Relaxed structures from a DFT study of H at the coincidence interface of Ir(111) with Ti-terminated TiN(111)

They can include metastable forms and reference structures, such as a clean host or a free molecule. Learned potentials proposed many of the starting structures, and made any amorphous part.

A periodic cell (HIr96N39Ti52), relaxed in r2SCAN with the first 42 atoms held:
188
Lattice="10.8748 0 0 -5.4374 9.4178 0 5.4374 -3.1393 22.7769" pbc="T T T"
N 8.325 -2.415 18.509
N 11.258 -1.698 18.538
N 14.237 -1.001 18.509
N 6.295 -0.256 18.518
N 9.211 0.513 18.538
N 12.149 1.181 18.538
N 10.056 3.412 18.509
N 2.066 4.091 18.518
N 7.945 5.579 18.518
N -0.002 6.277 18.484
N 4.222 1.892 18.575
N 7.121 2.71 18.575
N 4.963 4.812 18.575
Ti 12.946 -2.128 19.702
Ti 5.066 -1.48 19.694
Ti 7.995 -0.733 19.702
Ti 10.873 -0.001 19.678
Ti 2.955 0.66 19.691
Ti 5.984 1.402 19.691
Ti 8.822 2.229 19.691
Ti 11.678 2.857 19.702
Ti 3.658 3.531 19.691
Ti 6.664 4.481 19.691
Ti 9.62 5.127 19.694
Ti 1.621 5.767 19.694
Ti 4.53 6.526 19.691
Ir 9.544 -0.803 21.832
Ir 12.232 -0.751 21.832
Ir 10.843 1.551 21.832
Ir -0.002 6.277 21.841
Ir 4.015 -0.765 21.875
Ir 6.721 -0.771 21.879
Ir 8.104 1.493 21.891
Ir 2.676 1.65 21.891
Ir 9.526 3.86 21.875
Ir 1.407 3.979 21.879
Ir 8.178 6.206 21.879
Ir 2.766 6.319 21.875
Ir 5.526 6.272 21.891
Ir 5.365 1.597 22.014
Ir 6.806 3.848 22.014
Ir 4.136 3.97 22.014
Ir -0.027 1.561 1.375
Ir 2.7 1.572 1.365
Ir 5.458 1.572 1.365
Ir 8.159 1.559 1.365
Ir -1.408 3.926 1.403
Ir 1.317 3.899 1.397
Ir 4.064 3.903 1.365
Ir 6.778 3.945 1.365
Ir 2.737 6.242 1.404
Ir -2.727 6.326 1.399
Ir -0.004 6.28 1.44
Ir 5.441 6.292 1.367
Ir 1.396 8.614 1.397
Ir 4.094 8.621 1.376
Ir -4.081 8.659 1.375
Ir -1.342 8.672 1.403
Ir 1.348 0.796 3.583
Ir 4.076 0.804 3.594
Ir 6.796 0.787 3.592
Ir 9.506 0.779 3.583
Ir -0.025 3.133 3.595
Ir 2.71 3.139 3.592
Ir 5.432 3.142 3.59
Ir 8.135 3.137 3.596
Ir -1.377 5.5 3.606
Ir 1.358 5.484 3.605
Ir 4.085 5.485 3.595
Ir 6.79 5.5 3.592
Ir 2.732 7.839 3.594
Ir -2.724 7.874 3.594
Ir 0.003 7.861 3.604
Ir 5.44 7.853 3.584
Ir 2.714 0.009 5.81
Ir 5.449 0.014 5.805
Ir 8.167 0.011 5.804
Ir 10.868 0.006 5.811
Ir 1.349 2.343 5.806
Ir 4.076 2.352 5.816
Ir 6.795 2.367 5.815
Ir 9.505 2.36 5.809
Ir -0.016 4.704 5.794
Ir 2.712 4.693 5.805
Ir 5.424 4.714 5.815
Ir 8.132 4.726 5.806
Ir -1.372 7.082 5.792
Ir 1.365 7.066 5.792
Ir 4.074 7.066 5.81
Ir 6.777 7.081 5.805
Ir 6.836 -0.777 7.992
Ir 9.523 -0.797 8.038
Ir 12.236 -0.757 8.038
Ir 4.104 -0.747 8.001
Ir 2.724 1.579 8.039
Ir 5.453 1.589 8.025
Ir 8.143 1.587 8.037
Ir 10.845 1.575 8.038
Ir 1.33 3.892 7.994
Ir 4.072 3.905 8.026
Ir 6.768 3.942 8.026
Ir 9.467 3.948 8.004
Ir 2.718 6.24 8
Ir -0.011 6.287 7.953
Ir 5.423 6.274 8.036
Ir 8.122 6.324 7.993
Ir 1.308 5.462 10.127
Ir -1.392 5.56 10.132
Ir 0.046 7.851 10.127
Ir 4.136 0.784 10.304
Ir 6.846 0.768 10.307
Ir 2.659 3.115 10.311
Ir 5.431 3.148 10.346
Ir -0.096 3.154 10.3
Ir 8.124 3.212 10.303
Ir 4.021 5.45 10.302
Ir 6.775 5.562 10.312
Ir 2.744 7.777 10.292
Ir -2.676 7.932 10.3
Ir 1.323 0.811 10.356
Ir 9.507 0.76 10.351
Ir 5.458 7.874 10.352
H 0.009 6.263 11.797
Ti 4.913 -1.469 12.507
Ti 7.926 -0.663 12.497
Ti 10.874 -0.009 12.508
Ti 2.885 0.716 12.486
Ti 5.801 1.467 12.491
Ti 8.802 2.132 12.483
Ti 0.903 2.872 12.498
Ti 3.811 3.646 12.492
Ti 6.698 4.283 12.492
Ti 9.682 4.969 12.506
Ti 1.727 5.879 12.508
Ti 4.626 6.546 12.484
Ti 7.484 7.183 12.495
N 9.597 -1.19 13.646
N 12.536 -0.522 13.647
N 10.486 1.69 13.647
N 0.478 4.582 13.644
N 9.175 6.702 13.643
N 1.226 7.527 13.64
N 4.582 0.239 13.668
N 7.51 0.997 13.674
N 2.549 2.404 13.674
N 5.437 3.134 13.698
N 8.369 3.84 13.669
N 3.363 5.317 13.671
N 6.252 5.998 13.676
Ti 6.265 -0.229 14.848
Ti 7.936 5.533 14.85
Ti 11.276 -1.702 14.87
Ti 3.329 -0.977 14.854
Ti 9.202 0.496 14.868
Ti 12.142 1.191 14.87
Ti 4.186 1.924 14.863
Ti 7.11 2.658 14.861
Ti 10.048 3.365 14.854
Ti 2.109 4.097 14.851
Ti 5.014 4.822 14.862
Ti 0 6.272 14.874
Ti 2.932 7.013 14.852
N 12.955 -2.189 16.088
N 5.014 -1.454 16.08
N 7.94 -0.714 16.087
N 10.873 -0.004 16.093
N 2.933 0.708 16.1
N 5.858 1.449 16.111
N 8.789 2.181 16.1
N 11.725 2.891 16.088
N 3.766 3.613 16.112
N 6.686 4.343 16.112
N 9.621 5.064 16.081
N 1.674 5.795 16.081
N 4.586 6.516 16.1
Ti 6.688 -1.926 17.331
Ti 9.606 -1.199 17.318
Ti 12.543 -0.502 17.319
Ti 4.61 0.226 17.336
Ti 7.545 0.978 17.335
Ti 10.471 1.692 17.318
Ti 2.51 2.39 17.336
Ti 8.368 3.876 17.337
Ti 0.426 4.583 17.331
Ti 3.33 5.306 17.336
Ti 6.253 6.042 17.335
Ti 9.194 6.75 17.332
Ti 5.436 3.137 17.376

A periodic cell (HIr96N39Ti52), relaxed in r2SCAN with the first 42 atoms held:
188
Lattice="10.8748 0 0 -5.4374 9.4178 0 5.4374 -3.1393 22.7769" pbc="T T T"
N 8.325 -2.415 18.509
N 11.258 -1.698 18.538
N 14.237 -1.001 18.509
N 6.295 -0.256 18.518
N 9.211 0.513 18.538
N 12.149 1.181 18.538
N 10.056 3.412 18.509
N 2.066 4.091 18.518
N 7.945 5.579 18.518
N -0.002 6.277 18.484
N 4.222 1.892 18.575
N 7.121 2.71 18.575
N 4.963 4.812 18.575
Ti 12.946 -2.128 19.702
Ti 5.066 -1.48 19.694
Ti 7.995 -0.733 19.702
Ti 10.873 -0.001 19.678
Ti 2.955 0.66 19.691
Ti 5.984 1.402 19.691
Ti 8.822 2.229 19.691
Ti 11.678 2.857 19.702
Ti 3.658 3.531 19.691
Ti 6.664 4.481 19.691
Ti 9.62 5.127 19.694
Ti 1.621 5.767 19.694
Ti 4.53 6.526 19.691
Ir 9.544 -0.803 21.832
Ir 12.232 -0.751 21.832
Ir 10.843 1.551 21.832
Ir -0.002 6.277 21.841
Ir 4.015 -0.765 21.875
Ir 6.721 -0.771 21.879
Ir 8.104 1.493 21.891
Ir 2.676 1.65 21.891
Ir 9.526 3.86 21.875
Ir 1.407 3.979 21.879
Ir 8.178 6.206 21.879
Ir 2.766 6.319 21.875
Ir 5.526 6.272 21.891
Ir 5.365 1.597 22.014
Ir 6.806 3.848 22.014
Ir 4.136 3.97 22.014
Ir -0.025 1.558 1.378
Ir 2.701 1.57 1.365
Ir 5.458 1.571 1.364
Ir 8.16 1.556 1.366
Ir -1.406 3.923 1.404
Ir 1.317 3.897 1.397
Ir 4.064 3.901 1.365
Ir 6.779 3.943 1.365
Ir 2.738 6.241 1.405
Ir -2.726 6.324 1.399
Ir -0.003 6.278 1.441
Ir 5.442 6.291 1.368
Ir 1.397 8.612 1.399
Ir 4.095 8.619 1.378
Ir -4.081 8.658 1.378
Ir -1.341 8.67 1.403
Ir 1.351 0.793 3.587
Ir 4.078 0.801 3.593
Ir 6.797 0.783 3.593
Ir 9.507 0.777 3.588
Ir -0.023 3.132 3.597
Ir 2.712 3.136 3.59
Ir 5.433 3.138 3.588
Ir 8.136 3.135 3.596
Ir -1.375 5.497 3.607
Ir 1.359 5.481 3.607
Ir 4.086 5.482 3.595
Ir 6.791 5.496 3.593
Ir 2.732 7.835 3.596
Ir 5.442 7.848 3.589
Ir -2.721 7.869 3.596
Ir 0.004 7.857 3.606
Ir 2.719 0.005 5.808
Ir 5.45 0.009 5.806
Ir 8.167 0.005 5.808
Ir 10.872 0.002 5.813
Ir 1.352 2.341 5.807
Ir 4.079 2.348 5.816
Ir 6.796 2.364 5.815
Ir 9.507 2.357 5.811
Ir -0.013 4.7 5.798
Ir 2.713 4.687 5.805
Ir 5.426 4.708 5.815
Ir 8.134 4.722 5.809
Ir -1.368 7.077 5.798
Ir 1.366 7.06 5.797
Ir 4.076 7.058 5.811
Ir 6.781 7.076 5.809
Ir 4.11 -0.756 8.005
Ir 6.832 -0.782 7.996
Ir 9.524 -0.801 8.021
Ir 12.244 -0.758 8.036
Ir 2.729 1.573 8.038
Ir 5.453 1.583 8.026
Ir 8.143 1.582 8.039
Ir 10.848 1.57 8.039
Ir 1.334 3.89 8.001
Ir 4.073 3.901 8.026
Ir 6.773 3.937 8.027
Ir 9.47 3.946 8.005
Ir 2.719 6.232 8.005
Ir -0.009 6.279 7.962
Ir 5.424 6.266 8.038
Ir 8.13 6.315 8
Ir 1.288 5.448 10.172
Ir -1.379 5.567 10.171
Ir 0.055 7.825 10.166
Ir 4.143 0.774 10.308
Ir 6.843 0.764 10.312
Ir 9.511 0.793 10.332
Ir -0.091 3.149 10.293
Ir 2.666 3.103 10.311
Ir 5.433 3.141 10.349
Ir 8.128 3.205 10.306
Ir 4.024 5.434 10.308
Ir 6.78 5.548 10.311
Ir 2.701 7.755 10.268
Ir 5.509 7.847 10.325
Ir -2.669 7.925 10.297
Ir 1.331 0.81 10.362
H 9.532 -0.97 11.201
Ti 4.886 -1.411 12.496
Ti 7.888 -0.657 12.524
Ti 10.895 0.012 12.531
Ti 2.88 0.73 12.489
Ti 5.799 1.475 12.494
Ti 8.795 2.133 12.493
Ti 0.905 2.885 12.496
Ti 3.814 3.643 12.494
Ti 6.689 4.282 12.494
Ti 9.647 4.933 12.495
Ti 1.774 5.87 12.498
Ti 4.634 6.536 12.501
Ti 7.491 7.182 12.498
N 0.472 4.599 13.614
N -1.688 6.702 13.614
N 1.208 7.516 13.613
N 9.594 -1.186 13.651
N 12.54 -0.519 13.653
N 4.574 0.249 13.67
N 7.505 1 13.681
N 10.487 1.697 13.652
N 2.547 2.412 13.679
N 5.436 3.136 13.704
N 8.364 3.835 13.669
N 3.368 5.32 13.672
N 6.255 5.998 13.679
Ti 6.257 -0.235 14.849
Ti 2.104 4.109 14.847
Ti 7.942 5.536 14.845
Ti -0.003 6.276 14.81
Ti 11.273 -1.699 14.869
Ti 3.326 -0.981 14.857
Ti 9.202 0.493 14.87
Ti 12.143 1.198 14.874
Ti 4.187 1.924 14.865
Ti 7.111 2.66 14.863
Ti 10.054 3.37 14.857
Ti 5.01 4.824 14.864
Ti 2.925 7.02 14.855
N 12.954 -2.189 16.088
N 5.012 -1.456 16.076
N 7.938 -0.713 16.088
N 10.873 -0.002 16.095
N 2.933 0.708 16.102
N 5.856 1.451 16.114
N 8.791 2.183 16.101
N 11.726 2.896 16.089
N 3.765 3.614 16.114
N 6.686 4.344 16.114
N 9.623 5.068 16.075
N 1.669 5.798 16.075
N 4.584 6.518 16.1
Ti 6.684 -1.929 17.326
Ti 9.605 -1.2 17.319
Ti 12.545 -0.501 17.319
Ti 4.609 0.23 17.343
Ti 7.542 0.976 17.333
Ti 10.468 1.696 17.317
Ti 2.509 2.395 17.333
Ti 8.366 3.876 17.343
Ti 0.425 4.587 17.326
Ti 3.333 5.305 17.342
Ti 6.257 6.042 17.333
Ti 9.198 6.749 17.328
Ti 5.436 3.138 17.379

A periodic cell (HIr95N39Ti52), relaxed in r2SCAN with the first 42 atoms held:
187
Lattice="10.8748 0 0 -5.4374 9.4178 0 5.4374 -3.1393 22.7769" pbc="T T T"
N 8.325 -2.415 18.509
N 11.258 -1.698 18.538
N 14.237 -1.001 18.509
N 6.295 -0.256 18.518
N 9.211 0.513 18.538
N 12.149 1.181 18.538
N 10.056 3.412 18.509
N 2.066 4.091 18.518
N 7.945 5.579 18.518
N -0.002 6.277 18.484
N 4.222 1.892 18.575
N 7.121 2.71 18.575
N 4.963 4.812 18.575
Ti 12.946 -2.128 19.702
Ti 5.066 -1.48 19.694
Ti 7.995 -0.733 19.702
Ti 10.873 -0.001 19.678
Ti 2.955 0.66 19.691
Ti 5.984 1.402 19.691
Ti 8.822 2.229 19.691
Ti 11.678 2.857 19.702
Ti 3.658 3.531 19.691
Ti 6.664 4.481 19.691
Ti 9.62 5.127 19.694
Ti 1.621 5.767 19.694
Ti 4.53 6.526 19.691
Ir 9.544 -0.803 21.832
Ir 12.232 -0.751 21.832
Ir 10.843 1.551 21.832
Ir -0.002 6.277 21.841
Ir 4.015 -0.765 21.875
Ir 6.721 -0.771 21.879
Ir 8.104 1.493 21.891
Ir 2.676 1.65 21.891
Ir 9.526 3.86 21.875
Ir 1.407 3.979 21.879
Ir 8.178 6.206 21.879
Ir 2.766 6.319 21.875
Ir 5.526 6.272 21.891
Ir 5.365 1.597 22.014
Ir 6.806 3.848 22.014
Ir 4.136 3.97 22.014
Ir -0.011 1.572 1.388
Ir 2.714 1.582 1.373
Ir 5.472 1.583 1.369
Ir 8.174 1.57 1.372
Ir -1.393 3.938 1.411
Ir 1.331 3.912 1.402
Ir 4.077 3.916 1.369
Ir 6.793 3.957 1.369
Ir -2.713 6.338 1.409
Ir 0.011 6.291 1.445
Ir 2.75 6.256 1.408
Ir 5.456 6.306 1.376
Ir 1.411 8.625 1.402
Ir 4.11 8.634 1.388
Ir -4.066 8.672 1.39
Ir -1.328 8.682 1.411
Ir 1.376 0.824 3.61
Ir 4.101 0.824 3.602
Ir 6.819 0.808 3.6
Ir 9.529 0.803 3.598
Ir 0 3.159 3.605
Ir 2.735 3.163 3.597
Ir 5.455 3.162 3.598
Ir 8.158 3.159 3.607
Ir -1.352 5.52 3.616
Ir 1.381 5.505 3.618
Ir 4.108 5.504 3.6
Ir 6.815 5.518 3.601
Ir -2.692 7.887 3.619
Ir 0.028 7.88 3.612
Ir 2.753 7.859 3.601
Ir 5.46 7.867 3.611
Ir 2.748 0.033 5.819
Ir 5.482 0.037 5.819
Ir 8.201 0.036 5.815
Ir 10.905 0.035 5.819
Ir 1.383 2.381 5.831
Ir 4.105 2.38 5.828
Ir 6.827 2.394 5.826
Ir 9.542 2.395 5.826
Ir 0.025 4.741 5.821
Ir 2.74 4.724 5.823
Ir 5.453 4.739 5.829
Ir 8.169 4.756 5.824
Ir -1.33 7.106 5.82
Ir 1.399 7.091 5.811
Ir 4.104 7.088 5.826
Ir 6.813 7.105 5.821
Ir 6.88 -0.752 8.015
Ir 9.568 -0.766 8.039
Ir 4.151 -0.721 8.024
Ir 12.279 -0.729 8.048
Ir 2.76 1.608 8.045
Ir 5.491 1.62 8.033
Ir 8.188 1.629 8.044
Ir 10.886 1.613 8.047
Ir 4.093 3.945 8.05
Ir 6.814 3.974 8.035
Ir 9.529 4.004 8.031
Ir 0.059 6.323 8.013
Ir 2.745 6.272 8.035
Ir 8.181 6.35 8.024
Ir 1.373 3.965 8.054
Ir 5.464 6.3 8.052
Ir -1.304 5.654 10.208
Ir 0.143 7.897 10.191
Ir 4.176 0.82 10.32
Ir 6.908 0.827 10.313
Ir -0.022 3.18 10.269
Ir 2.714 3.154 10.287
Ir 8.179 3.271 10.319
Ir 4.05 5.486 10.285
Ir 6.824 5.594 10.325
Ir 2.796 7.814 10.25
Ir 5.501 7.902 10.348
Ir -2.625 7.968 10.304
Ir 9.553 0.787 10.351
Ir 1.363 0.855 10.363
Ir 5.471 3.182 10.351
H 0.153 4.866 10.851
Ti 1.746 5.847 12.28
Ti 4.88 -1.47 12.494
Ti 7.867 -0.696 12.476
Ti 10.861 -0.024 12.51
Ti 2.871 0.696 12.492
Ti 5.784 1.455 12.493
Ti 8.762 2.101 12.481
Ti 0.894 2.837 12.509
Ti 3.792 3.65 12.477
Ti 6.67 4.277 12.498
Ti 9.587 4.905 12.52
Ti 4.607 6.549 12.474
Ti 7.474 7.173 12.494
N 9.566 -1.199 13.631
N 10.46 1.671 13.648
N 0.442 4.566 13.568
N 3.313 5.326 13.608
N 9.163 6.674 13.624
N 1.203 7.463 13.572
N 12.522 -0.535 13.651
N 4.565 0.219 13.662
N 7.487 0.97 13.675
N 2.537 2.393 13.666
N 5.415 3.121 13.697
N 8.331 3.807 13.686
N 6.23 5.993 13.672
Ti 6.246 -0.259 14.834
Ti 2.076 4.104 14.812
Ti -0.002 6.237 14.782
Ti 2.888 6.991 14.809
Ti 11.261 -1.714 14.868
Ti 3.32 -1 14.858
Ti 9.181 0.478 14.862
Ti 12.127 1.177 14.871
Ti 4.17 1.911 14.858
Ti 7.09 2.644 14.859
Ti 10.031 3.345 14.853
Ti 4.987 4.817 14.852
Ti 7.919 5.524 14.853
N 12.944 -2.198 16.088
N 5.009 -1.474 16.067
N 7.927 -0.732 16.076
N 10.861 -0.013 16.091
N 2.925 0.698 16.098
N 5.846 1.433 16.107
N 8.778 2.17 16.099
N 11.717 2.888 16.078
N 3.748 3.61 16.1
N 6.665 4.335 16.108
N 9.615 5.056 16.07
N 1.658 5.786 16.052
N 4.564 6.51 16.086
Ti 6.679 -1.933 17.317
Ti 9.598 -1.208 17.312
Ti 12.54 -0.506 17.315
Ti 4.606 0.227 17.341
Ti 7.537 0.97 17.329
Ti 10.465 1.688 17.314
Ti 2.504 2.393 17.326
Ti 8.361 3.87 17.34
Ti 0.42 4.581 17.32
Ti 3.326 5.301 17.329
Ti 6.249 6.037 17.332
Ti 9.196 6.744 17.325
Ti 5.43 3.134 17.374

A slab (HIr96N39Ti52, net moment 7.3 μB), relaxed in r2SCAN with the first 42 atoms held:
188
Lattice="10.8748 0 0 -5.4374 9.4178 0 0 0 33.45" pbc="T T F"
N 9.21 0.513 12.511
N 1.273 1.18 12.511
N 4.221 1.892 12.548
N 7.12 2.71 12.548
N -0.82 3.412 12.482
N 2.065 4.091 12.491
N 4.962 4.812 12.548
N -2.931 5.579 12.491
N -0.003 6.277 12.458
N 2.887 7.002 12.482
N 5.82 7.72 12.511
N -2.076 8.417 12.482
N 0.857 9.162 12.491
Ti 2.953 0.66 13.664
Ti 5.983 1.402 13.664
Ti 8.821 2.228 13.664
Ti 0.802 2.857 13.676
Ti 3.657 3.531 13.664
Ti 6.663 4.481 13.664
Ti -1.256 5.127 13.667
Ti 1.619 5.767 13.667
Ti 4.529 6.525 13.664
Ti -3.367 7.29 13.676
Ti -0.372 7.937 13.667
Ti 2.556 8.684 13.676
Ti 5.435 9.417 13.651
Ir -0.034 1.551 15.805
Ir -1.351 3.859 15.848
Ir -0.003 6.277 15.814
Ir 2.764 6.319 15.848
Ir 4.106 8.614 15.805
Ir -4.081 8.667 15.805
Ir -1.423 8.653 15.848
Ir 8.103 1.493 15.865
Ir 2.675 1.649 15.865
Ir 1.406 3.979 15.853
Ir -2.698 6.206 15.853
Ir 5.525 6.271 15.865
Ir 1.283 8.647 15.853
Ir 5.364 1.596 15.988
Ir 6.804 3.847 15.988
Ir 4.135 3.97 15.988
H 2.093 4.104 5.533
Ti 0.002 0.007 6.501
Ti 2.926 0.718 6.502
Ti 5.844 1.454 6.508
Ti 8.789 2.176 6.502
Ti 0.846 2.905 6.507
Ti 3.749 3.625 6.514
Ti 6.678 4.345 6.51
Ti -1.265 5.069 6.502
Ti 1.675 5.78 6.508
Ti 4.602 6.522 6.502
Ti -3.351 7.242 6.5
Ti -0.419 7.96 6.505
Ti 2.505 8.683 6.501
N 4.6 0.238 7.613
N 7.526 0.968 7.607
N -0.426 1.683 7.613
N 2.51 2.409 7.617
N 5.444 3.135 7.622
N 8.358 3.862 7.613
N 0.414 4.585 7.613
N 3.345 5.311 7.617
N 6.268 6.034 7.615
N -1.678 6.76 7.611
N 1.25 7.495 7.613
N 4.18 8.212 7.608
N -3.767 8.931 7.611
Ti 9.201 0.485 8.815
Ti 1.251 1.205 8.816
Ti 4.186 1.933 8.827
Ti 7.105 2.66 8.827
Ti -0.84 3.377 8.818
Ti 2.088 4.098 8.831
Ti 5.014 4.82 8.828
Ti -2.935 5.556 8.818
Ti 0.001 6.28 8.811
Ti 2.921 6.998 8.818
Ti 5.85 7.725 8.817
Ti -2.09 8.452 8.82
Ti 0.839 9.176 8.816
N 2.929 0.718 10.065
N 5.856 1.451 10.075
N 8.783 2.18 10.065
N 0.84 2.891 10.061
N 3.764 3.615 10.077
N 6.683 4.346 10.075
N -1.258 5.069 10.053
N 1.67 5.793 10.055
N 4.588 6.517 10.065
N -3.356 7.239 10.059
N -0.421 7.968 10.054
N 2.508 8.701 10.059
N 5.435 9.416 10.063
Ti 4.613 0.233 11.319
Ti 7.543 0.978 11.312
Ti -0.409 1.695 11.296
Ti 2.51 2.39 11.313
Ti 8.361 3.879 11.319
Ti 0.421 4.586 11.31
Ti 3.331 5.303 11.319
Ti 6.25 6.044 11.312
Ti -1.681 6.753 11.309
Ti 1.249 7.492 11.309
Ti 4.168 8.216 11.297
Ti -3.767 8.919 11.296
Ti 5.434 3.137 11.351
Ir 1.344 0.803 18.115
Ir 9.502 0.763 18.115
Ir 0.006 3.153 18.119
Ir -1.343 5.479 18.135
Ir 1.357 5.517 18.135
Ir -2.714 7.833 18.119
Ir -0.025 7.837 18.135
Ir 2.699 7.848 18.119
Ir 5.457 7.848 18.115
Ir 4.033 0.783 18.155
Ir 6.756 0.759 18.151
Ir 5.434 3.138 18.193
Ir 8.176 3.103 18.156
Ir 2.713 3.184 18.151
Ir 4.093 5.53 18.156
Ir 6.833 5.472 18.151
Ir 8.151 0 20.343
Ir -1.35 2.341 20.345
Ir 1.359 2.354 20.343
Ir 0.008 4.705 20.344
Ir -1.369 7.055 20.344
Ir 1.354 7.072 20.345
Ir 4.079 7.079 20.346
Ir 6.794 7.06 20.343
Ir -2.738 9.412 20.345
Ir 5.435 9.417 20.333
Ir 6.796 2.344 20.364
Ir 4.067 2.356 20.364
Ir -2.709 4.693 20.353
Ir 2.723 4.726 20.354
Ir 5.442 4.714 20.364
Ir -0.022 9.413 20.354
Ir -0.002 1.566 22.576
Ir 2.712 1.565 22.578
Ir 5.434 1.566 22.578
Ir 8.158 1.566 22.578
Ir -1.359 3.921 22.57
Ir 1.356 3.922 22.57
Ir 4.074 3.924 22.578
Ir 6.797 3.923 22.578
Ir -2.722 6.278 22.57
Ir -0.003 6.277 22.564
Ir 2.716 6.28 22.571
Ir 5.434 6.282 22.578
Ir -4.084 8.632 22.577
Ir -1.365 8.63 22.571
Ir 1.357 8.632 22.57
Ir 4.077 8.634 22.577
Ir 1.357 0.782 24.786
Ir 4.074 0.782 24.783
Ir 6.794 0.782 24.782
Ir 9.514 0.783 24.787
Ir 0 3.138 24.782
Ir 2.716 3.139 24.782
Ir 5.435 3.138 24.784
Ir 8.156 3.137 24.783
Ir -1.36 5.491 24.779
Ir 1.357 5.494 24.779
Ir 4.075 5.495 24.783
Ir 6.795 5.492 24.783
Ir -2.722 7.844 24.782
Ir -0.004 7.845 24.779
Ir 2.715 7.848 24.783
Ir 5.435 7.847 24.787
Ir 8.153 0 26.956
Ir 1.36 2.352 26.957
Ir 4.077 2.352 26.954
Ir 6.795 2.353 26.953
Ir 9.515 2.353 26.954
Ir 0 4.707 26.952
Ir 2.718 4.708 26.954
Ir 5.436 4.707 26.954
Ir 8.155 4.706 26.953
Ir -1.362 7.06 26.951
Ir 1.357 7.063 26.952
Ir 4.075 7.063 26.955
Ir 6.794 7.06 26.956
Ir -2.72 9.415 26.955
Ir -0.003 9.416 26.953
Ir 5.436 9.416 26.958
